Relaxed point defects in SnCd30Se16S16 (Cm)

Each is one defect in a periodic cell, named by the atoms that it adds and removes. Nearby atoms may have rearranged, and its site needn't be the most stable one. Unless it was free, the lattice is the bulk crystal's, which may come from another functional.

One interstitial Ag atom (AgCd30S16Se16Sn, net moment 0.7 μB), relaxed in r2SCAN+rVV10 with the lattice free:
64
Lattice="-8.4595 -8.4662 -0.0008 -8.4595 8.4662 -0.0008 0.0198 0 -11.9524" pbc="T T T"
Cd -8.448 -4.192 -11.903
Cd -8.526 -0.026 -11.914
Cd -8.448 4.14 -11.903
Sn -8.443 8.44 -11.917
Se -10.58 -4.251 -10.375
Se -6.314 -4.258 -10.377
Se -14.768 -0.026 -10.362
Se -10.621 -0.026 -10.373
Se -6.362 -0.026 -10.376
Se -10.58 4.199 -10.375
Se -6.314 4.206 -10.377
Se -2.179 -0.026 -10.338
Cd -6.349 -6.354 -8.789
Cd -10.58 -6.322 -8.773
Cd -10.564 -2.105 -8.818
Cd -6.346 -2.141 -8.808
Cd -10.564 2.052 -8.818
Cd -6.346 2.088 -8.808
Cd -10.58 6.27 -8.773
Cd -6.349 6.301 -8.789
S -8.465 -6.375 -7.38
S -12.689 -2.143 -7.388
S -8.452 -2.145 -7.386
S -4.235 -2.139 -7.377
S -12.689 2.091 -7.388
S -8.452 2.092 -7.386
S -4.235 2.087 -7.377
S -8.465 6.323 -7.38
Cd -8.463 -4.25 -5.974
Cd -12.683 -0.026 -5.97
Cd -8.462 -0.026 -5.974
Cd -4.235 -0.026 -5.96
Cd -12.692 4.201 -5.969
Cd -8.463 4.197 -5.974
Cd -4.232 4.213 -5.968
Cd -8.457 8.44 -5.972
S -10.571 -4.262 -4.559
S -6.354 -4.245 -4.562
S -14.812 -0.026 -4.558
S -10.57 -0.026 -4.557
S -6.346 -0.026 -4.55
S -10.571 4.21 -4.559
S -6.354 4.192 -4.562
S -2.109 -0.026 -4.549
Cd -14.722 -2.155 -3.164
Cd -2.148 -2.148 -3.154
Cd -14.722 2.102 -3.164
Cd -2.148 2.096 -3.154
Cd -10.605 -2.142 -3.126
Cd -6.351 -2.139 -3.13
Cd -10.605 2.09 -3.126
Cd -6.351 2.087 -3.13
Se -8.444 -6.329 -1.578
Se -12.689 -2.121 -1.568
Se -8.468 -2.13 -1.568
Se -4.231 -2.146 -1.561
Se -12.689 2.068 -1.568
Se -8.468 2.078 -1.568
Se -4.231 2.093 -1.561
Se -8.444 6.276 -1.578
Cd -12.694 -4.213 -0.036
Ag -12.704 -0.026 -0.014
Cd -4.316 -0.026 -0.026
Cd -12.694 4.161 -0.036
